Relaxed structures: Fm-3m PbSe(100) on Fm-3m TbN(100)

5 cells of PbSe(100) on 8 of TbN(100), with [031] along [001]; the film is strained by +1.2% and +1.2% in the plane and −0.1% along its normal. The learned potential PET-MAD placed the film on the substrate, for up to three pairs of terminations. DFT then relaxed up to 6 Å on each side of the interface, with the rest of the substrate held and the rest of the film rigid, and the same atoms of each slab alone.

The strained slab of Fm-3m PbSe(100) alone (40 Pb and 40 Se atoms), relaxed in r2SCAN+rVV10:
80
Lattice="6.9516 6.9516 0 -6.9516 6.9516 0 0 0 34.56" pbc="T T F"
Pb 0.791 3.22 6.636
Se 3.688 4.546 6.57
Pb -3.38 4.609 6.636
Se -0.482 5.936 6.57
Se -4.653 7.327 6.57
Pb 2.18 7.389 6.636
Se 5.08 8.718 6.571
Pb -1.991 8.781 6.635
Se 0.909 10.108 6.571
Pb -0.6 12.95 6.635
Se 0.878 3.172 9.519
Se -3.293 4.562 9.519
Pb 3.635 4.576 9.489
Pb -0.536 5.966 9.49
Se 2.268 7.343 9.519
Pb -4.706 7.357 9.489
Se -1.903 8.733 9.519
Pb 5.026 8.747 9.49
Pb 0.855 10.137 9.49
Se -0.512 12.904 9.519
Pb 0.86 3.183 12.678
Pb -3.311 4.574 12.678
Se 3.641 4.574 12.678
Se -0.53 5.964 12.678
Se -4.701 7.354 12.678
Pb 2.251 7.354 12.678
Pb -1.92 8.744 12.678
Se 5.031 8.744 12.678
Se 0.86 10.135 12.678
Pb -0.53 12.915 12.678
Se 0.86 3.183 15.747
Se -3.311 4.574 15.747
Pb 3.641 4.574 15.747
Pb -0.53 5.964 15.747
Pb -4.701 7.354 15.747
Se 2.251 7.354 15.747
Se -1.92 8.744 15.747
Pb 5.031 8.744 15.747
Pb 0.86 10.135 15.747
Se -0.53 12.915 15.747
Pb 0.86 3.183 18.816
Pb -3.311 4.574 18.816
Se 3.641 4.574 18.816
Se -0.53 5.964 18.816
Se -4.701 7.354 18.816
Pb 2.251 7.354 18.816
Pb -1.92 8.744 18.816
Se 5.031 8.744 18.816
Se 0.86 10.135 18.816
Pb -0.53 12.915 18.816
Se 0.86 3.183 21.886
Se -3.311 4.574 21.886
Pb 3.641 4.574 21.886
Pb -0.53 5.964 21.886
Pb -4.701 7.354 21.886
Se 2.251 7.354 21.886
Se -1.92 8.744 21.886
Pb 5.031 8.744 21.886
Pb 0.86 10.135 21.886
Se -0.53 12.915 21.886
Pb 0.86 3.18 25.101
Pb -3.311 4.57 25.101
Se 3.643 4.562 25.083
Se -0.528 5.953 25.083
Se -4.699 7.343 25.083
Pb 2.25 7.351 25.101
Pb -1.921 8.741 25.101
Se 5.033 8.733 25.083
Se 0.862 10.124 25.083
Pb -0.531 12.912 25.101
Pb 3.617 4.597 27.948
Pb -0.554 5.987 27.948
Pb -4.725 7.377 27.948
Pb 5.008 8.768 27.948
Pb 0.837 10.158 27.948
Se 0.862 3.171 27.983
Se -3.309 4.561 27.983
Se 2.252 7.341 27.983
Se -1.919 8.732 27.983
Se -0.528 12.903 27.983
